Relaxed structures from a DFT study of an adatom of O on free-standing monolayer GaTe

They can include metastable forms and reference structures, such as a clean host or a free molecule. Learned potentials proposed many of the starting structures, and made any amorphous part.

A slab (Ga72OTe72, charge +1, net moment 1 μB), relaxed in r2SCAN+rVV10:
145
Lattice="24.3866 0 0 -12.1933 21.1194 0 0 0 21" pbc="T T F"
Te 16.253 9.4 7.85
Te -6.072 12.896 7.834
Te 0.012 16.425 7.848
Te -2.034 19.946 7.846
Te 2.019 19.953 7.836
Te 4.06 2.352 7.912
Te 8.118 2.357 7.876
Te 12.181 2.359 7.855
Te 16.245 2.362 7.85
Te 20.313 2.367 7.87
Te -2.023 5.857 7.89
Te 2.038 5.856 7.906
Te 6.098 5.872 7.886
Te 10.155 5.877 7.866
Te 14.215 5.881 7.855
Te 18.279 5.879 7.862
Te -4.051 9.383 7.853
Te 0.016 9.381 7.877
Te 4.071 9.385 7.87
Te 8.136 9.394 7.887
Te 12.196 9.394 7.873
Te -2.015 12.904 7.856
Te 2.041 12.904 7.859
Te 6.102 12.911 7.913
Te 14.228 12.919 7.896
Te -8.104 16.421 7.884
Te -4.046 16.422 7.854
Te 4.07 16.437 7.883
Te -6.1 19.941 7.884
Te 6.079 19.965 7.855
Te -0.002 2.307 7.985
Te 10.187 12.928 7.964
Te 8.151 16.463 7.974
Te 12.229 16.476 7.997
Te -10.173 19.961 7.978
Te 10.175 20.002 7.984
Ga 8.138 0.002 9.112
Ga 12.185 0.009 9.105
Ga 16.227 0.018 9.108
Ga 10.156 3.53 9.125
Ga 14.213 3.534 9.112
Ga 18.271 3.534 9.12
Ga 0.003 7.04 9.145
Ga 4.071 7.045 9.148
Ga 8.133 7.041 9.143
Ga 12.188 7.041 9.129
Ga 20.319 7.042 9.116
Ga 16.245 7.055 9.115
Ga 6.096 10.546 9.143
Ga -6.087 10.554 9.105
Ga -2.024 10.56 9.118
Ga 2.044 10.563 9.133
Ga 14.232 10.558 9.133
Ga -8.086 14.058 9.116
Ga -4.049 14.073 9.112
Ga 0.01 14.084 9.118
Ga 4.048 14.089 9.133
Ga -6.063 17.588 9.132
Ga -2.016 17.601 9.11
Ga 2.022 17.619 9.116
Ga 6.071 17.644 9.145
Ga 4.089 0.01 9.165
Ga 20.266 0.04 9.151
Ga 2.035 3.523 9.185
Ga 6.098 3.53 9.153
Ga 22.333 3.523 9.168
Ga 10.172 10.543 9.15
Ga 8.124 14.089 9.154
Ga 12.234 14.106 9.185
Ga -10.076 17.614 9.21
Ga 10.179 17.657 9.209
Ga -12.171 21.114 9.319
Ga 8.172 0.009 11.538
Ga 12.181 0.009 11.532
Ga 16.19 0.02 11.533
Ga 14.207 3.536 11.539
Ga 18.257 3.543 11.548
Ga 20.312 7.05 11.544
Ga 16.24 7.057 11.542
Ga -6.077 10.535 11.531
Ga -2.022 10.558 11.545
Ga -8.053 13.991 11.537
Ga -4.038 14.062 11.54
Ga 0.013 14.082 11.544
Ga -2.003 17.598 11.537
Ga 2.022 17.619 11.543
Ga 4.147 0.028 11.586
Ga 20.181 0.046 11.568
Ga 2.015 3.527 11.611
Ga 6.096 3.533 11.582
Ga 10.155 3.53 11.553
Ga 22.313 3.552 11.593
Ga 0 7.043 11.576
Ga 8.135 7.044 11.569
Ga 12.187 7.041 11.555
Ga 4.072 7.051 11.575
Ga 6.096 10.548 11.571
Ga 2.044 10.565 11.559
Ga 10.178 10.552 11.581
Ga 14.229 10.557 11.56
Ga 4.047 14.089 11.562
Ga 8.124 14.091 11.597
Ga 12.246 14.148 11.626
Ga -9.959 17.535 11.636
Ga -6.03 17.561 11.557
Ga 6.066 17.646 11.579
Ga 10.173 17.697 11.647
Ga 24.215 0.054 11.753
Te 8.133 2.343 12.817
Te 12.185 2.351 12.8
Te 16.228 2.361 12.8
Te 20.267 2.383 12.838
Te -2.057 5.902 12.823
Te 2.041 5.887 12.839
Te 6.104 5.881 12.837
Te 10.162 5.87 12.826
Te 14.219 5.876 12.809
Te 18.269 5.889 12.797
Te -4.055 9.383 12.801
Te 0.008 9.397 12.815
Te 4.067 9.395 12.839
Te 8.136 9.396 12.831
Te 12.206 9.384 12.83
Te 16.267 9.396 12.81
Te -6.041 12.852 12.817
Te -2.01 12.901 12.804
Te 2.032 12.908 12.825
Te 6.086 12.908 12.805
Te 10.186 12.93 12.796
Te 14.266 12.905 12.822
Te -7.981 16.28 12.85
Te -4.007 16.403 12.812
Te 0.016 16.425 12.81
Te 4.05 16.436 12.809
Te 8.121 16.451 12.795
Te 12.258 16.526 12.843
Te -6.017 19.915 12.825
Te -2.018 19.942 12.806
Te 1.996 19.958 12.811
Te 5.989 19.98 12.838
Te -0.047 2.446 12.893
Te 4.069 2.358 12.859
Te 9.933 20.011 12.898
O -11.426 20.247 13.04
Te -9.594 19.674 13.166

A slab (Ga72OTe72, charge +1, net moment 1 μB), relaxed in rev-vdW-DF2:
145
Lattice="24.6431 0 0 -12.3216 21.3416 0 0 0 21" pbc="T T F"
Te 8.203 2.382 7.847
Te 12.309 2.383 7.83
Te 16.417 2.384 7.825
Te 20.528 2.385 7.849
Te 10.261 5.94 7.836
Te 14.363 5.943 7.825
Te 18.47 5.939 7.838
Te -4.095 9.485 7.824
Te 4.116 9.486 7.839
Te 12.322 9.494 7.84
Te 16.422 9.499 7.816
Te -6.136 13.033 7.8
Te -2.035 13.042 7.823
Te 2.065 13.042 7.828
Te -8.19 16.594 7.849
Te -4.088 16.595 7.82
Te 0.014 16.599 7.818
Te -6.163 20.15 7.847
Te -2.055 20.156 7.818
Te 2.044 20.162 7.81
Te 6.149 20.172 7.825
Te 4.103 2.378 7.878
Te -2.044 5.917 7.872
Te 2.06 5.917 7.881
Te 6.163 5.935 7.855
Te 0.017 9.483 7.851
Te 8.221 9.495 7.853
Te 6.168 13.049 7.875
Te 10.291 13.065 7.923
Te 14.375 13.054 7.861
Te 4.117 16.61 7.85
Te 8.237 16.637 7.931
Te -10.284 20.17 7.948
Te -0.002 2.319 7.972
Te 12.351 16.647 7.957
Te 10.29 20.21 7.955
Ga 4.131 0.007 9.143
Ga 8.221 0.001 9.099
Ga 12.317 0.007 9.094
Ga 16.406 0.012 9.099
Ga 20.487 0.029 9.146
Ga 6.161 3.568 9.141
Ga 10.262 3.569 9.114
Ga 14.364 3.572 9.101
Ga 18.464 3.568 9.11
Ga 0.007 7.117 9.133
Ga 4.118 7.123 9.136
Ga 8.218 7.119 9.13
Ga 12.315 7.119 9.116
Ga 16.413 7.132 9.102
Ga 20.529 7.119 9.103
Ga -6.156 10.668 9.091
Ga -2.046 10.675 9.104
Ga 2.07 10.679 9.121
Ga 6.162 10.663 9.129
Ga 10.278 10.66 9.136
Ga 14.379 10.67 9.118
Ga -8.175 14.207 9.098
Ga -4.093 14.222 9.098
Ga 0.012 14.233 9.106
Ga 4.097 14.239 9.121
Ga 8.211 14.241 9.142
Ga -6.129 17.773 9.116
Ga -2.037 17.784 9.098
Ga 2.049 17.801 9.105
Ga 6.142 17.825 9.136
Ga 2.058 3.557 9.174
Ga 22.568 3.554 9.161
Ga 12.357 14.254 9.169
Ga -10.189 17.792 9.191
Ga 10.282 17.838 9.201
Ga -12.297 21.321 9.33
Ga -6.147 10.652 11.547
Ga 4.19 0.029 11.596
Ga 8.253 0.007 11.556
Ga 12.311 0.007 11.552
Ga 16.368 0.015 11.554
Ga 20.402 0.037 11.593
Ga 2.038 3.563 11.632
Ga 6.159 3.571 11.601
Ga 10.26 3.569 11.573
Ga 14.357 3.575 11.56
Ga 18.449 3.578 11.57
Ga 22.547 3.587 11.618
Ga 0.004 7.121 11.596
Ga 4.118 7.129 11.593
Ga 8.22 7.123 11.586
Ga 12.314 7.119 11.573
Ga 16.407 7.135 11.56
Ga 20.521 7.129 11.563
Ga -2.044 10.674 11.563
Ga 2.069 10.681 11.577
Ga 6.163 10.665 11.588
Ga 10.283 10.669 11.597
Ga 14.376 10.67 11.576
Ga -8.143 14.142 11.55
Ga -4.083 14.213 11.556
Ga 0.014 14.232 11.562
Ga 4.096 14.238 11.58
Ga 8.21 14.243 11.612
Ga 12.369 14.293 11.64
Ga -10.078 17.714 11.649
Ga -6.096 17.749 11.572
Ga -2.026 17.781 11.555
Ga 2.047 17.8 11.563
Ga 6.135 17.827 11.599
Ga 10.274 17.875 11.666
Ga 24.47 0.045 11.798
Te 12.312 2.376 12.834
Te 16.398 2.384 12.837
Te 14.368 5.94 12.845
Te 18.459 5.952 12.83
Te -4.101 9.488 12.834
Te 0.009 9.501 12.847
Te 16.436 9.498 12.847
Te -2.033 13.04 12.84
Te 6.152 13.045 12.848
Te 10.291 13.066 12.839
Te -4.053 16.577 12.849
Te 0.015 16.598 12.846
Te 8.205 16.62 12.848
Te -2.042 20.151 12.84
Te 2.02 20.166 12.847
Te 4.112 2.381 12.896
Te 8.217 2.367 12.853
Te 20.479 2.404 12.876
Te -0.048 2.475 12.932
Te 6.169 5.944 12.874
Te 10.268 5.934 12.862
Te -2.08 5.967 12.852
Te 2.065 5.95 12.873
Te 4.112 9.497 12.875
Te 8.221 9.497 12.869
Te 12.333 9.485 12.866
Te -6.108 12.992 12.851
Te 2.055 13.047 12.861
Te 14.414 13.041 12.856
Te -8.07 16.456 12.881
Te 4.094 16.609 12.851
Te 12.382 16.692 12.884
Te -6.087 20.124 12.864
Te 6.058 20.187 12.883
Te 10.04 20.211 12.954
O -11.546 20.467 13.113
Te -9.69 19.875 13.2

A slab (Ga72OTe72), relaxed in rev-vdW-DF2:
145
Lattice="24.6431 0 0 -12.3216 21.3416 0 0 0 21" pbc="T T F"
Te 8.197 2.38 7.843
Te 12.306 2.378 7.824
Te 16.416 2.379 7.825
Te 20.525 2.38 7.85
Te -2.05 5.917 7.844
Te 10.255 5.935 7.843
Te 14.36 5.937 7.827
Te 18.471 5.934 7.826
Te -4.1 9.476 7.817
Te 0.01 9.469 7.848
Te 12.31 9.495 7.845
Te 16.416 9.493 7.825
Te -6.147 13.029 7.808
Te -2.039 13.03 7.826
Te 2.068 13.035 7.839
Te 14.357 13.053 7.847
Te -4.092 16.589 7.821
Te 0.015 16.592 7.825
Te 4.125 16.6 7.849
Te -2.051 20.151 7.812
Te 2.05 20.154 7.816
Te 6.157 20.157 7.836
Te 4.092 2.366 7.888
Te 2.049 5.908 7.875
Te 6.154 5.924 7.867
Te 4.113 9.478 7.854
Te 8.216 9.493 7.858
Te 6.174 13.048 7.856
Te 10.278 13.063 7.876
Te -8.204 16.591 7.85
Te 8.235 16.618 7.881
Te 12.33 16.628 7.91
Te -6.163 20.148 7.852
Te -0.011 2.318 7.977
Te -10.287 20.161 7.96
Te 10.295 20.193 7.973
Ga 8.228 0 9.096
Ga 12.32 0.003 9.092
Ga 16.417 0.006 9.1
Ga 6.151 3.554 9.149
Ga 10.258 3.561 9.115
Ga 14.361 3.564 9.102
Ga 18.465 3.567 9.112
Ga -0.007 7.103 9.138
Ga 4.101 7.111 9.142
Ga 8.209 7.12 9.133
Ga 12.312 7.12 9.116
Ga 16.417 7.121 9.102
Ga 20.531 7.109 9.104
Ga -2.051 10.659 9.106
Ga 2.058 10.667 9.124
Ga 6.161 10.675 9.134
Ga 10.268 10.683 9.137
Ga 14.369 10.677 9.117
Ga 18.486 10.659 9.091
Ga -8.199 14.2 9.096
Ga -4.097 14.213 9.096
Ga 0.011 14.221 9.106
Ga 4.114 14.228 9.125
Ga 8.217 14.24 9.148
Ga -6.139 17.767 9.11
Ga -2.039 17.781 9.096
Ga 2.062 17.788 9.106
Ga 6.167 17.799 9.139
Ga 20.495 0.024 9.152
Ga 2.046 3.554 9.185
Ga 22.559 3.566 9.16
Ga 12.327 14.248 9.164
Ga -10.232 17.767 9.179
Ga 10.268 17.802 9.197
Ga -8.193 21.339 9.158
Ga -12.298 21.319 9.34
Ga 12.319 0.003 11.549
Ga 18.492 10.649 11.547
Ga 16.47 14.145 11.548
Ga 4.201 0.004 11.612
Ga 8.27 0.005 11.55
Ga 16.384 0.008 11.556
Ga 20.419 0.029 11.601
Ga 2.023 3.559 11.638
Ga 6.145 3.551 11.608
Ga 10.257 3.561 11.572
Ga 14.355 3.567 11.558
Ga 18.449 3.576 11.569
Ga 22.528 3.611 11.611
Ga -0.01 7.108 11.597
Ga 4.101 7.116 11.599
Ga 8.21 7.12 11.59
Ga 12.311 7.12 11.573
Ga 16.411 7.124 11.559
Ga 20.519 7.127 11.56
Ga -2.05 10.66 11.563
Ga 2.057 10.669 11.581
Ga 6.161 10.676 11.59
Ga 10.271 10.688 11.594
Ga 14.367 10.677 11.574
Ga -4.088 14.204 11.553
Ga 0.012 14.221 11.563
Ga 4.112 14.227 11.582
Ga 8.214 14.239 11.604
Ga 12.335 14.273 11.624
Ga -10.152 17.694 11.634
Ga -6.104 17.743 11.565
Ga -2.027 17.778 11.553
Ga 2.06 17.787 11.563
Ga 6.159 17.799 11.598
Ga 10.256 17.831 11.651
Ga 24.477 0.062 11.811
Te 12.31 2.369 12.837
Te 16.397 2.379 12.837
Te 14.365 5.933 12.842
Te 18.46 5.948 12.84
Te -4.11 9.485 12.841
Te 16.428 9.492 12.837
Te -6.126 12.999 12.84
Te -2.039 13.03 12.838
Te -4.059 16.571 12.841
Te 0.014 16.593 12.838
Te -2.03 20.147 12.839
Te 2.028 20.159 12.84
Te 4.096 2.362 12.906
Te 8.215 2.359 12.857
Te 20.477 2.402 12.877
Te -0.08 2.495 12.934
Te 2.052 5.943 12.89
Te 6.159 5.93 12.873
Te 10.265 5.928 12.857
Te -2.094 5.975 12.878
Te 0 9.488 12.855
Te 4.109 9.49 12.868
Te 8.216 9.494 12.868
Te 12.322 9.487 12.859
Te 2.057 13.041 12.855
Te 6.159 13.044 12.871
Te 14.393 13.043 12.862
Te 10.277 13.06 12.879
Te -8.099 16.475 12.865
Te 4.102 16.6 12.854
Te 8.204 16.6 12.892
Te 12.351 16.655 12.911
Te -6.058 20.117 12.856
Te 6.069 20.17 12.877
Te 10.061 20.18 12.942
Te -9.696 19.842 13.192
O -11.469 20.637 13.181
